Relaxed structures: P-3m1 CaMg2As2(10-11) on F-43m InP(100)

3 cells of CaMg2As2(10-11) on 6 of InP(100), with [2-1-1-3] along [01-1]; the film is strained by +2.9% and −3.3% in the plane and +0.2% along its normal. The learned potential PET-MAD placed the film on the substrate, for up to three pairs of terminations. DFT then relaxed up to 6 Å on each side of the interface, with the rest of the substrate held and the rest of the film rigid, and the same atoms of each slab alone.

The interface (36 As, 18 Ca, 48 In, 36 Mg and 48 P atoms), relaxed in r2SCAN+rVV10:
186
Lattice="0 8.3241 0 -12.4861 -4.162 0 0 0 56" pbc="T T F"
In -8.325 0.005 7.176
In -0.001 0.005 7.176
In -4.163 4.167 7.176
P -8.323 -2.378 7.381
P -4.161 1.784 7.381
P -8.323 2.387 7.383
P 0.001 2.387 7.383
P 0.001 5.946 7.381
P -4.161 6.549 7.383
In -10.404 -2.082 8.936
In -6.246 -2.082 8.937
In -10.409 2.08 8.937
In -6.242 2.08 8.936
In -2.084 2.08 8.937
In -2.08 6.242 8.936
P -10.398 -0.002 10.424
P -6.25 -0.001 10.424
P -2.074 -0.002 10.424
P -10.412 4.161 10.424
P -6.236 4.16 10.424
P -2.088 4.161 10.424
In -8.324 0 11.888
In -4.162 0 11.888
In 0 0 11.888
In -8.324 4.162 11.888
In -4.162 4.162 11.888
In 0 4.162 11.888
P -8.324 -2.081 13.359
P -8.324 2.081 13.359
P -4.162 2.081 13.359
P 0 2.081 13.359
P -4.162 6.243 13.359
P 0 6.243 13.359
In -10.405 -2.081 14.831
In -6.243 -2.081 14.831
In -10.405 2.081 14.831
In -6.243 2.081 14.831
In -2.081 2.081 14.831
In -2.081 6.243 14.831
P -10.405 0 16.302
P -6.243 0 16.302
P -2.081 0 16.302
P -10.405 4.162 16.302
P -6.243 4.162 16.302
P -2.081 4.162 16.302
In -8.324 0 17.774
In -4.162 0 17.774
In 0 0 17.774
In -8.324 4.162 17.774
In -4.162 4.162 17.774
In 0 4.162 17.774
P -8.324 -2.081 19.245
P -8.324 2.081 19.245
P -4.162 2.081 19.245
P 0 2.081 19.245
P -4.162 6.243 19.245
P 0 6.243 19.245
In -10.405 -2.081 20.717
In -6.243 -2.081 20.717
In -10.405 2.081 20.717
In -6.243 2.081 20.717
In -2.081 2.081 20.717
In -2.081 6.243 20.717
P -10.405 0 22.188
P -6.243 0 22.188
P -2.081 0 22.188
P -10.405 4.162 22.188
P -6.243 4.162 22.188
P -2.081 4.162 22.188
In -8.324 0 23.66
In -4.162 0 23.66
In 0 0 23.66
In -8.324 4.162 23.66
In -4.162 4.162 23.66
In 0 4.162 23.66
P -12.469 -2.06 25.116
P -8.317 -2.08 25.115
P -12.481 2.058 25.09
P -4.228 6.224 25.145
P -8.276 2.109 25.157
P -4.16 2.08 25.16
In -2.089 6.047 26.514
In -10.379 -2.08 26.587
In -2.044 2.033 26.604
In -10.406 2.212 26.565
In -6.207 2.201 26.714
In -6.321 6.181 26.679
P -1.666 -0.174 27.95
P -10.144 0.093 28.05
P -6.347 0.048 28.095
P -10.83 4.25 28.116
P -2.369 4.034 28.173
P -6.155 4.247 28.36
In -3.987 -0.466 28.599
In -0.003 4.286 28.765
In -8.557 4.168 29.022
Mg -9.753 1.231 30.434
Mg -1.346 7.387 30.376
Mg -5.892 0.224 30.64
As -3.876 6.648 31.099
As -12.298 1.089 31.238
Ca -2.471 3.775 31.283
As -8.139 -0.578 31.409
Ca -6.384 5.051 31.448
Ca -10.66 -1.888 31.547
As -9.074 3.654 31.633
As -0.791 1.159 31.798
As -5.009 2.397 31.786
Mg -3.256 0.575 32.493
Mg -11.612 3.352 32.47
Mg -7.433 1.8 32.588
Mg -12.332 0.48 33.817
Mg -3.96 6.104 33.79
Mg -8.149 -0.92 33.928
As -10.616 -1.449 34.549
As -2.293 4.152 34.497
As -6.405 5.496 34.526
Ca -0.745 1.388 34.807
Ca -4.883 2.769 34.799
Ca -9.016 4.13 34.849
As -3.337 0.016 35.1
As -11.641 2.777 35.05
As -7.506 1.412 35.166
Mg -5.789 -0.526 35.814
Mg -9.951 0.861 35.814
Mg -1.627 6.41 35.814
Mg -10.672 -1.869 37.136
Mg -2.348 3.68 37.136
Mg -6.51 5.068 37.136
As -0.637 1.762 37.861
As -4.799 3.149 37.861
As -8.961 4.536 37.861
Ca -3.254 0.397 38.138
Ca -7.416 1.784 38.138
Ca -11.578 3.172 38.138
As -5.872 -0.969 38.417
As -10.034 0.418 38.417
As -1.71 5.968 38.417
Mg -8.325 -1.501 39.141
Mg -0.001 4.049 39.141
Mg -4.163 5.436 39.141
Mg -0.722 1.319 40.464
Mg -4.884 2.706 40.464
Mg -9.046 4.094 40.464
As -3.173 0.788 41.188
As -7.335 2.175 41.188
As -11.497 3.562 41.188
Ca -5.79 -0.577 41.466
Ca -9.952 0.81 41.466
Ca -1.628 6.36 41.466
As -8.408 -1.943 41.744
As -0.084 3.606 41.744
As -4.246 4.994 41.744
Mg -10.861 -2.475 42.468
Mg -2.537 3.075 42.468
Mg -6.699 4.462 42.468
Mg -3.258 0.345 43.791
Mg -7.42 1.732 43.791
Mg -11.582 3.119 43.791
As -5.713 -0.198 44.469
As -9.875 1.19 44.469
As -1.551 6.739 44.469
Ca -8.326 -1.551 44.786
Ca -0.003 3.999 44.786
Ca -4.165 5.386 44.786
As -10.943 -2.927 45.081
As -2.619 2.622 45.081
As -6.781 4.009 45.081
Mg -0.915 0.675 45.806
Mg -5.077 2.063 45.806
Mg -9.239 3.45 45.806
Mg -5.803 -0.706 47.05
Mg -9.965 0.681 47.05
Mg -1.641 6.23 47.05
As -8.242 -1.202 47.85
As -12.404 0.185 47.85
As -4.08 5.735 47.85
Ca -10.847 -2.495 48.053
Ca -2.522 3.055 48.053
Ca -6.684 4.442 48.053
As -0.955 0.253 48.431
As -5.117 1.641 48.431
As -9.279 3.028 48.431
Mg -3.421 -0.301 48.855
Mg -7.583 1.087 48.855
Mg -11.745 2.474 48.855

The strained slab of P-3m1 CaMg2As2(10-11) alone (36 As, 18 Ca and 36 Mg atoms), relaxed in r2SCAN+rVV10:
90
Lattice="0 8.3241 0 -12.4861 -4.162 0 0 0 32" pbc="T T F"
Mg -5.632 0.113 6.948
Mg -9.793 1.501 6.948
Mg -1.469 7.051 6.948
As -8.097 -0.444 7.358
As -12.258 0.944 7.358
As -3.934 6.493 7.358
Ca -10.684 -1.852 7.769
Ca -2.36 3.698 7.769
Ca -6.521 5.083 7.769
As -0.806 1.019 7.927
As -4.968 2.406 7.927
As -9.13 3.794 7.927
Mg -3.252 0.516 8.729
Mg -7.414 1.902 8.728
Mg -11.576 3.29 8.729
Mg -8.132 -0.865 9.992
Mg -12.294 0.523 9.992
Mg -3.97 6.072 9.992
As -10.59 -1.419 10.725
As -2.266 4.13 10.725
As -6.428 5.518 10.725
Ca -0.721 1.366 11.009
Ca -4.883 2.754 11.009
Ca -9.045 4.141 11.009
As -3.336 0.013 11.316
As -7.498 1.4 11.315
As -11.66 2.787 11.316
Mg -5.791 -0.528 12.012
Mg -9.953 0.86 12.012
Mg -1.629 6.409 12.012
Mg -10.674 -1.87 13.334
Mg -2.35 3.679 13.334
Mg -6.512 5.066 13.334
As -0.639 1.76 14.059
As -4.801 3.148 14.059
As -8.963 4.535 14.059
Ca -3.256 0.396 14.336
Ca -7.418 1.783 14.336
Ca -11.58 3.17 14.336
As -5.874 -0.97 14.615
As -10.036 0.417 14.615
As -1.712 5.966 14.615
Mg -8.327 -1.502 15.339
Mg -0.003 4.047 15.339
Mg -4.165 5.435 15.339
Mg -0.724 1.318 16.662
Mg -4.886 2.705 16.662
Mg -9.048 4.092 16.662
As -3.175 0.786 17.386
As -7.337 2.174 17.386
As -11.499 3.561 17.386
Ca -5.792 -0.578 17.663
Ca -9.954 0.809 17.663
Ca -1.63 6.358 17.663
As -8.41 -1.944 17.942
As -0.086 3.605 17.942
As -4.248 4.992 17.942
Mg -10.863 -2.476 18.666
Mg -2.539 3.073 18.666
Mg -6.701 4.461 18.666
Mg -3.26 0.343 19.989
Mg -7.422 1.731 19.989
Mg -11.584 3.118 19.989
As -5.715 -0.199 20.667
As -9.877 1.188 20.667
As -1.553 6.738 20.667
Ca -8.329 -1.552 20.984
Ca -0.004 3.998 20.984
Ca -4.167 5.385 20.984
As -10.945 -2.929 21.279
As -2.621 2.621 21.279
As -6.783 4.008 21.279
Mg -0.917 0.674 22.004
Mg -5.079 2.061 22.004
Mg -9.241 3.449 22.004
Mg -5.804 -0.708 23.248
Mg -9.967 0.68 23.248
Mg -1.643 6.229 23.248
As -8.244 -1.203 24.048
As -12.406 0.184 24.048
As -4.082 5.733 24.048
Ca -10.848 -2.496 24.251
Ca -2.524 3.053 24.251
Ca -6.686 4.441 24.251
As -0.957 0.252 24.629
As -5.119 1.639 24.629
As -9.281 3.027 24.629
Mg -3.423 -0.302 25.052
Mg -7.585 1.085 25.052
Mg -11.748 2.473 25.052

The interface (36 As, 18 Ca, 48 In, 36 Mg and 48 P atoms), relaxed in r2SCAN+rVV10:
186
Lattice="0 8.3241 0 -12.4861 -4.162 0 0 0 57.6" pbc="T T F"
P -8.32 -2.136 7.263
P -12.482 2.026 7.263
P -4.158 2.026 7.263
In -9.93 -2.075 9.085
In -6.722 -2.071 9.095
In -10.884 2.091 9.095
In -5.768 2.087 9.085
In -2.56 2.091 9.095
In -1.606 6.25 9.085
P -10.405 0.005 10.493
P -6.248 0.008 10.497
P -2.081 0.005 10.493
P -10.41 4.17 10.497
P -6.243 4.167 10.493
P -2.086 4.17 10.497
In -8.328 0.025 11.992
In -4.164 -0.025 11.988
In -0.003 0.025 11.992
In -8.326 4.137 11.988
In -0.002 4.137 11.988
In -4.165 4.187 11.992
P -8.324 -2.081 13.456
P -8.324 2.081 13.456
P -4.162 2.081 13.456
P 0 2.081 13.456
P -4.162 6.243 13.456
P 0 6.243 13.456
In -10.405 -2.081 14.928
In -6.243 -2.081 14.928
In -10.405 2.081 14.928
In -6.243 2.081 14.928
In -2.081 2.081 14.928
In -2.081 6.243 14.928
P -10.405 0 16.399
P -6.243 0 16.399
P -2.081 0 16.399
P -10.405 4.162 16.399
P -6.243 4.162 16.399
P -2.081 4.162 16.399
In -8.324 0 17.871
In -4.162 0 17.871
In 0 0 17.871
In -8.324 4.162 17.871
In -4.162 4.162 17.871
In 0 4.162 17.871
P -8.324 -2.081 19.342
P -8.324 2.081 19.342
P -4.162 2.081 19.342
P 0 2.081 19.342
P -4.162 6.243 19.342
P 0 6.243 19.342
In -10.405 -2.081 20.814
In -6.243 -2.081 20.814
In -10.405 2.081 20.814
In -6.243 2.081 20.814
In -2.081 2.081 20.814
In -2.081 6.243 20.814
P -10.405 0 22.285
P -6.243 0 22.285
P -2.081 0 22.285
P -10.405 4.162 22.285
P -6.243 4.162 22.285
P -2.081 4.162 22.285
In -8.324 0 23.757
In -4.162 0 23.757
In 0 0 23.757
In -8.324 4.162 23.757
In -4.162 4.162 23.757
In 0 4.162 23.757
P -8.324 -2.081 25.228
P -8.324 2.081 25.228
P -4.162 2.081 25.228
P 0 2.081 25.228
P -4.162 6.243 25.228
P 0 6.243 25.228
In -10.434 -2.101 26.701
In -6.267 2.07 26.727
In -2.065 2.232 26.674
In -6.21 6.105 26.697
In -2.099 6.318 26.697
In -10.383 2.074 26.753
P -1.95 0.133 28.046
P -6.206 -0.098 28.075
P -10.502 -0.043 28.222
P -10.334 4.184 28.239
P -2.179 4.269 28.235
P -6.304 4.099 28.315
In -4.051 0.184 29.422
In -8.313 -0.428 29.5
In -12.439 3.879 29.649
In -8.355 4.933 29.721
In -4.21 3.71 29.791
In -0.127 4.197 29.752
P -8.007 1.667 30.887
P -3.538 6.382 30.907
P -12.457 -2.141 31.137
Mg -5.651 1.528 31.707
Mg -10.117 2.477 32.033
Mg -1.614 7.685 31.986
As -4.446 -0.767 32.782
As -8.365 0.482 32.934
As -12.421 1.72 32.932
Ca -6.87 -2.289 33.045
Ca -2.536 4.579 33.039
Ca -10.875 -0.98 33.172
As -1.056 1.772 33.23
As -9.374 4.659 33.32
As -5.203 3.444 33.41
Mg -3.586 1.45 34.013
Mg -7.656 2.786 34.122
Mg -11.775 4.054 34.116
Mg -4.164 6.906 35.376
Mg -8.288 0.076 35.518
Mg -12.474 1.372 35.482
As -6.622 -1.889 36.133
As -2.453 5.009 36.135
As -10.746 -0.539 36.166
Ca -0.879 2.277 36.446
Ca -5.076 3.684 36.422
Ca -9.235 5.062 36.4
As -3.498 0.904 36.608
As -11.845 3.705 36.731
As -7.672 2.336 36.755
Mg -5.963 0.386 37.42
Mg -10.125 1.773 37.42
Mg -1.801 7.322 37.42
Mg -10.846 -0.957 38.742
Mg -2.522 4.592 38.742
Mg -6.684 5.98 38.742
As -9.136 -2.876 39.467
As -0.811 2.674 39.467
As -4.974 4.061 39.467
Ca -3.428 1.309 39.745
Ca -7.59 2.696 39.745
Ca -11.752 4.084 39.745
As -6.046 -0.057 40.023
As -10.209 1.33 40.023
As -1.884 6.88 40.023
Mg -8.499 -0.589 40.747
Mg -0.175 4.961 40.747
Mg -4.337 6.348 40.747
Mg -0.896 2.231 42.07
Mg -5.058 3.618 42.07
Mg -9.22 5.006 42.07
As -11.671 -3.85 42.794
As -3.347 1.7 42.794
As -7.509 3.087 42.794
Ca -5.964 0.335 43.072
Ca -10.126 1.722 43.072
Ca -1.802 7.272 43.072
As -8.582 -1.031 43.35
As -0.258 4.518 43.35
As -4.42 5.906 43.35
Mg -11.035 -1.563 44.074
Mg -2.711 3.987 44.074
Mg -6.873 5.374 44.074
Mg -3.432 1.257 45.397
Mg -7.594 2.644 45.397
Mg -11.756 4.032 45.397
As -5.887 0.714 46.075
As -10.049 2.102 46.075
As -1.725 7.651 46.075
Ca -8.501 -0.639 46.392
Ca -0.177 4.911 46.392
Ca -4.339 6.298 46.392
As -11.118 -2.015 46.687
As -2.793 3.534 46.687
As -6.956 4.921 46.687
Mg -1.089 1.587 47.412
Mg -5.251 2.975 47.412
Mg -9.414 4.362 47.412
Mg -5.977 0.206 48.656
Mg -10.139 1.593 48.656
Mg -1.815 7.142 48.656
As -8.416 -0.29 49.456
As -0.092 5.259 49.456
As -4.254 6.647 49.456
Ca -11.021 -1.583 49.659
Ca -2.697 3.967 49.659
Ca -6.859 5.354 49.659
As -1.129 1.165 50.038
As -5.291 2.553 50.038
As -9.453 3.94 50.038
Mg -3.596 0.612 50.461
Mg -7.758 1.999 50.461
Mg -11.92 3.386 50.461
